Relaxed structures: amorphous Nb92Si8 oxide

A learned potential made each cell by melting and quenching, and DFT then relaxed it at 0 K.

A cell of the glass, with its volume free (Nb26O69Si2), relaxed in r2SCAN+rVV10:
97
Lattice="11.5569 0 0 0 11.5569 0 0 0 11.5569" pbc="T T T"
O 7.851 8.265 0.071
Nb 7.305 6.229 0.24
O 5.569 6.951 0.282
O 1.382 5.658 0.386
Nb 9.67 8.365 0.577
Nb 5.643 8.785 0.922
O 7.598 1.577 1.173
O 7.158 4.632 1.222
O 9.012 6.289 1.266
O 0.346 8.279 1.42
O 6.693 10.327 1.428
O 9.879 2.605 1.633
O 4.935 0.945 1.756
Nb 9.033 4.31 1.889
O 4.296 8.906 2.093
Nb 6.728 0.422 2.252
O 6.775 7.703 2.421
O 9.702 8.934 2.421
O 2.203 1.14 3.01
O 10.32 4.996 3.102
Nb 11.499 9.042 3.149
O 0.167 10.942 3.149
Nb 4.002 1.374 3.35
O 4.525 3.241 3.293
O 7.979 3.637 3.395
O 8.244 11.307 3.404
O 1.909 8.966 3.645
O 4.363 10.959 3.747
O 6.193 1.389 3.946
Nb 6.206 3.717 4.076
O 11.397 7.328 4.092
Nb 3.658 9.285 4.094
Nb 6.643 7.383 4.173
O 6.059 5.52 4.319
Nb 0.76 0.852 4.361
O 4.763 7.809 4.46
O 8.505 6.622 4.646
Nb 10.218 6.008 4.707
O 10.486 1.19 4.811
Nb 9.172 11.396 4.966
O 1.525 2.475 5.123
O 7.097 8.934 5.101
O 10.426 9.712 5.051
O 4.074 1.387 5.395
O 10.455 4.416 5.744
O 7.918 0.991 5.803
O 6.098 3.217 5.841
O 1.292 11.513 5.836
Nb 5.996 1.078 6.039
O 3.242 9.724 5.979
O 5.875 10.854 6.306
O 10.759 7.043 6.579
O 8.71 10.332 6.578
Nb 2.487 2.018 6.768
Nb 10.097 8.878 6.881
O 1.06 5.177 7.148
O 2.953 7.195 7.057
O 0.709 9.004 7.071
Nb 6.97 9.253 7.064
O 8.375 8.008 7.314
O 5.491 8.121 7.298
O 3.723 3.165 7.41
Nb 11.115 3.822 7.417
Nb 2.205 10.29 7.415
O 5.006 5.557 7.479
Nb 1.113 6.969 7.504
O 2.958 0.466 7.741
O 0.898 2.496 7.736
Si 4.404 7.001 7.789
O 6.268 1.612 7.917
O 9.625 2.896 7.95
Nb 5.565 3.815 8.05
O 7.454 4.339 7.974
O 9.521 0.381 8.417
O 10.213 9.435 8.634
O 6.996 10.421 8.612
O 10.448 5.028 8.799
O 3.122 9.505 8.832
Nb 7.769 0.569 8.981
O 0.776 10.986 8.965
Nb 8.77 4.238 9.284
O 1.067 7.055 9.289
O 4.208 7.244 9.378
O 5.355 3.78 9.746
Nb 10.708 11.014 9.708
O 8.069 2.423 9.882
O 7.798 5.771 10.09
Si 3.687 8.613 10.081
O 8.22 0.144 10.705
O 10.669 1.148 10.807
O 4.891 9.399 10.837
O 10.592 7.232 10.967
O 2.536 8.319 11.151
O 9.287 3.91 11.283
O 10.351 9.933 11.275
Nb 0.962 7.208 11.371
Nb 9.146 1.923 11.515
